Relaxed structures: F-43m BeS(111)B on P63/mmc MoSe2(0001)

4 cells of BeS(111)B on 4 of MoSe2(0001), with [1-10] along [11-20]; the film is strained by −3.8% and −3.8% in the plane and +1.5% along its normal. The learned potential PET-MAD placed the film on the substrate, for up to three pairs of terminations. DFT then relaxed up to 6 Å on each side of the interface, with the rest of the substrate held and the rest of the film rigid, and the same atoms of each slab alone.

The interface (32 Be, 16 Mo, 32 S and 32 Se atoms), relaxed in r2SCAN+rVV10:
112
Lattice="6.6199 0 0 -3.31 5.733 0 0 0 60.48" pbc="T T F"
Se 1.66 0.955 7.055
Se 4.97 0.955 7.055
Se 0.005 3.822 7.055
Se 3.315 3.822 7.055
Mo 0.003 1.91 8.709
Mo 3.313 1.91 8.709
Mo -1.652 4.777 8.709
Mo 1.658 4.777 8.709
Se 1.657 0.954 10.358
Se 4.967 0.954 10.358
Se 0.002 3.821 10.358
Se 3.312 3.821 10.358
Se 0 1.911 13.643
Se 3.31 1.911 13.643
Se -1.655 4.777 13.643
Se 1.655 4.777 13.643
Mo 1.655 0.956 15.302
Mo 4.965 0.956 15.302
Mo 0 3.822 15.302
Mo 3.31 3.822 15.302
Se 0 1.911 16.962
Se 3.31 1.911 16.962
Se -1.655 4.777 16.962
Se 1.655 4.777 16.962
Se 1.655 0.956 20.206
Se 4.965 0.956 20.206
Se 0 3.822 20.206
Se 3.31 3.822 20.206
Mo 0 1.911 21.865
Mo 3.31 1.911 21.865
Mo -1.655 4.777 21.865
Mo 1.655 4.777 21.865
Se 1.655 0.956 23.525
Se 4.965 0.956 23.525
Se 0 3.822 23.525
Se 3.31 3.822 23.525
Se 0.001 1.9 26.789
Se 3.311 1.905 26.819
Se -1.658 4.774 26.788
Se 1.66 4.774 26.788
Mo 0.001 3.816 28.441
Mo 1.637 0.938 28.459
Mo 4.985 0.938 28.459
Mo 3.311 3.839 28.459
Se 0.001 1.913 30.118
Se 3.311 1.905 30.075
Se -1.647 4.768 30.119
Se 1.649 4.767 30.119
Be 3.31 1.908 32.335
S 3.31 5.732 33.149
S 3.31 0.061 33.316
S 1.71 2.833 33.315
S 4.91 2.833 33.316
Be 0 1.82 33.996
Be -1.733 4.821 33.996
Be 1.734 4.821 33.996
Be 3.31 1.909 34.39
S 0.001 1.907 36.146
S -1.656 4.777 36.146
S 1.658 4.777 36.146
S 3.311 1.909 36.36
Be 0.001 3.821 36.913
Be 1.616 0.931 36.955
Be 5.005 0.931 36.955
Be 3.311 3.866 36.955
S 1.655 0.953 39.044
S 4.965 0.953 39.044
S 0 3.819 39.044
S 3.31 3.819 39.044
Be 1.655 2.864 39.791
Be 4.965 2.864 39.791
Be 0 5.73 39.791
Be 3.31 5.73 39.791
S 1.655 2.864 41.896
S 4.965 2.864 41.896
S 0 5.73 41.896
S 3.31 5.73 41.896
Be 0 1.908 42.643
Be 3.31 1.908 42.643
Be -1.655 4.775 42.643
Be 1.655 4.775 42.643
S 0 1.909 44.748
S 3.31 1.909 44.748
S -1.655 4.775 44.748
S 1.655 4.775 44.748
Be 1.655 0.953 45.495
Be 4.965 0.953 45.495
Be 0 3.819 45.495
Be 3.31 3.819 45.495
S 1.655 0.953 47.6
S 4.965 0.953 47.6
S 0 3.819 47.6
S 3.31 3.819 47.6
Be 1.655 2.864 48.346
Be 4.965 2.864 48.346
Be 0 5.73 48.346
Be 3.31 5.73 48.346
S 1.665 2.866 50.439
S 4.962 2.867 50.439
S 0.003 5.729 50.449
S 3.312 5.723 50.439
Be 0.003 1.907 51.118
Be 3.313 1.912 51.22
Be -1.659 4.771 51.221
Be 1.664 4.77 51.22
S 0.005 1.911 53.292
S 3.313 2.035 53.32
S -1.759 4.717 53.322
S 1.764 4.717 53.321
Be 1.751 0.903 53.421
Be 4.876 0.905 53.419
Be 0.002 3.928 53.419

The strained slab of F-43m BeS(111)B alone (32 Be and 32 S atoms), relaxed in r2SCAN+rVV10:
64
Lattice="6.6199 0 0 -3.31 5.733 0 0 0 34.56" pbc="T T F"
Be 1.655 0.953 6.98
S 0.007 0.002 7.442
S 3.304 0.002 7.442
S 1.655 2.856 7.441
S 4.965 2.865 7.431
Be -0.088 1.96 8.295
Be 3.399 1.96 8.295
Be -1.654 4.673 8.295
Be 1.656 4.775 8.255
S 1.657 4.776 10.339
S 0.002 1.91 10.381
S 3.313 1.91 10.381
S -1.653 4.776 10.381
Be 1.657 0.955 11.118
Be 4.967 0.958 11.116
Be -0.001 3.819 11.116
Be 3.316 3.819 11.116
S 1.659 0.956 13.213
S 4.969 0.956 13.213
S 0.004 3.822 13.213
S 3.314 3.822 13.213
Be 0.004 0 13.959
Be 3.314 0 13.959
Be -1.651 2.867 13.959
Be 1.659 2.867 13.959
S 0.004 0 16.065
S 3.314 0 16.065
S -1.651 2.867 16.065
S 1.659 2.867 16.065
Be 0.004 1.911 16.811
Be 3.314 1.911 16.811
Be -1.651 4.778 16.811
Be 1.659 4.778 16.811
S 0.004 1.911 18.916
S 3.314 1.911 18.916
S -1.651 4.778 18.916
S 1.659 4.778 18.916
Be 1.659 0.956 19.663
Be 4.969 0.956 19.663
Be 0.004 3.822 19.663
Be 3.314 3.822 19.663
S 1.659 0.956 21.768
S 4.969 0.956 21.768
S 0.004 3.822 21.768
S 3.314 3.822 21.768
Be 0.004 0 22.515
Be 3.314 0 22.515
Be -1.651 2.867 22.515
Be 1.659 2.867 22.515
S -1.654 2.87 24.608
S 1.669 2.869 24.607
S -3.304 5.726 24.607
S 0.007 5.732 24.618
Be 0.007 1.91 25.287
Be 3.317 1.915 25.389
Be -1.655 4.774 25.39
Be 1.668 4.773 25.389
S 0.009 1.914 27.461
S 3.317 2.038 27.488
S -1.755 4.72 27.491
S 1.768 4.72 27.489
Be 1.755 0.906 27.59
Be 4.88 0.908 27.587
Be 0.006 3.931 27.588

The interface (32 Be, 16 Mo, 32 S and 32 Se atoms), relaxed in r2SCAN+rVV10:
112
Lattice="6.6199 0 0 -3.31 5.733 0 0 0 64" pbc="T T F"
Se 1.66 0.955 7.763
Se 4.97 0.955 7.763
Se 0.005 3.822 7.763
Se 3.315 3.822 7.763
Mo 0.003 1.91 9.418
Mo 3.313 1.91 9.418
Mo -1.652 4.777 9.418
Mo 1.658 4.777 9.418
Se 1.657 0.954 11.066
Se 4.967 0.954 11.066
Se 0.002 3.821 11.066
Se 3.312 3.821 11.066
Se 0 1.911 14.351
Se 3.31 1.911 14.351
Se -1.655 4.777 14.351
Se 1.655 4.777 14.351
Mo 1.655 0.956 16.011
Mo 4.965 0.956 16.011
Mo 0 3.822 16.011
Mo 3.31 3.822 16.011
Se 0 1.911 17.67
Se 3.31 1.911 17.67
Se -1.655 4.777 17.67
Se 1.655 4.777 17.67
Se 1.655 0.956 20.914
Se 4.965 0.956 20.914
Se 0 3.822 20.914
Se 3.31 3.822 20.914
Mo 0 1.911 22.574
Mo 3.31 1.911 22.574
Mo -1.655 4.777 22.574
Mo 1.655 4.777 22.574
Se 1.655 0.956 24.233
Se 4.965 0.956 24.233
Se 0 3.822 24.233
Se 3.31 3.822 24.233
Se 0.013 1.916 27.439
Se 3.316 1.916 27.439
Se -1.645 4.789 27.439
Se 1.665 4.785 27.432
Mo 1.665 0.963 29.102
Mo 4.975 0.962 29.089
Mo 0.011 3.83 29.089
Mo 3.319 3.83 29.089
Se 0.002 1.923 30.747
Se 3.327 1.923 30.747
Se -1.645 4.776 30.747
Se 1.665 4.785 30.741
S 0.036 0.03 33.961
S 3.296 0.031 33.961
S 1.666 2.853 33.961
Be 4.976 0.588 34.844
Be 1.666 0.972 34.798
Be 0.344 4.03 34.844
Be 2.988 4.03 34.844
S 1.666 0.973 36.9
S 4.976 0.991 36.874
S -0.005 3.829 36.875
S 3.337 3.829 36.874
Be 0.027 1.919 37.63
Be 3.305 1.919 37.63
Be -1.644 4.813 37.63
Be 1.666 4.794 37.632
S 0.011 1.928 39.727
S 3.321 1.928 39.727
S -1.644 4.795 39.727
S 1.666 4.795 39.727
Be 0.011 0.017 40.473
Be 3.321 0.017 40.473
Be -1.644 2.884 40.473
Be 1.666 2.884 40.473
S 0.011 0.017 42.579
S 3.321 0.017 42.579
S -1.644 2.884 42.579
S 1.666 2.884 42.579
Be 1.666 0.973 43.325
Be 4.976 0.973 43.325
Be 0.011 3.839 43.325
Be 3.321 3.839 43.325
S 1.666 0.973 45.43
S 4.976 0.973 45.43
S 0.011 3.839 45.43
S 3.321 3.839 45.43
Be 0.011 1.928 46.177
Be 3.321 1.928 46.177
Be -1.644 4.795 46.177
Be 1.666 4.795 46.177
S 0.011 1.928 48.282
S 3.321 1.928 48.282
S -1.644 4.795 48.282
S 1.666 4.795 48.282
Be 0.011 0.017 49.029
Be 3.321 0.017 49.029
Be -1.644 2.884 49.029
Be 1.666 2.884 49.029
S 3.323 0.016 51.078
S 1.708 2.91 51.144
S 4.941 2.904 51.144
S 3.322 5.709 51.145
Be 1.669 0.975 51.782
Be 4.979 0.974 51.788
Be 0.012 3.838 51.784
Be 3.327 3.842 52.092
S 1.679 0.969 53.845
S 4.96 0.965 53.85
S 0.014 3.861 53.85
Be 0.009 1.933 54.109
S 3.322 3.84 54.523
Be 3.319 1.68 54.872
Be -1.396 4.944 54.905
Be 1.443 4.927 54.9
S 3.324 0.039 56.293

The strained slab of F-43m BeS(111)B alone (32 Be and 32 S atoms), relaxed in r2SCAN+rVV10:
64
Lattice="6.6199 0 0 -3.31 5.733 0 0 0 35.84" pbc="T T F"
S 3.296 0.032 6.75
S 1.665 2.855 6.75
S 0.036 0.031 6.75
Be 4.976 0.584 7.636
Be 1.666 0.973 7.591
Be 0.347 4.033 7.636
Be 2.984 4.033 7.636
S 1.666 0.975 9.696
S 4.976 0.993 9.669
S -0.005 3.832 9.669
S 3.337 3.832 9.669
Be 0.028 1.921 10.424
Be 3.305 1.921 10.424
Be -1.644 4.816 10.424
Be 1.666 4.797 10.427
S 0.011 1.933 12.52
S 3.321 1.933 12.52
S -1.644 4.8 12.52
S 1.666 4.8 12.52
Be 0.011 0.022 13.267
Be 3.321 0.022 13.267
Be -1.643 2.889 13.267
Be 1.666 2.889 13.267
S 0.011 0.022 15.372
S 3.321 0.022 15.372
S -1.644 2.889 15.372
S 1.666 2.889 15.372
Be 1.666 0.978 16.119
Be 4.976 0.978 16.119
Be 0.011 3.844 16.119
Be 3.321 3.844 16.119
S 1.666 0.978 18.224
S 4.976 0.978 18.224
S 0.011 3.844 18.224
S 3.321 3.844 18.224
Be 0.011 1.933 18.971
Be 3.321 1.933 18.971
Be -1.644 4.8 18.971
Be 1.667 4.8 18.971
S 0.011 1.933 21.076
S 3.321 1.933 21.076
S -1.644 4.8 21.076
S 1.666 4.8 21.076
Be 0.011 0.022 21.822
Be 3.321 0.022 21.822
Be -1.643 2.889 21.822
Be 1.666 2.889 21.822
S 3.324 0.021 23.871
S -1.679 2.909 23.937
S 1.708 2.916 23.938
S -3.297 5.714 23.939
Be 1.669 0.98 24.575
Be 4.979 0.979 24.581
Be 0.012 3.843 24.578
Be 3.327 3.847 24.886
S 1.679 0.974 26.639
S 4.96 0.97 26.643
S 0.014 3.866 26.643
Be 0.009 1.939 26.903
S 3.322 3.845 27.317
Be 3.319 1.685 27.665
Be -1.396 4.949 27.698
Be 1.443 4.932 27.694
S 3.324 0.044 29.087
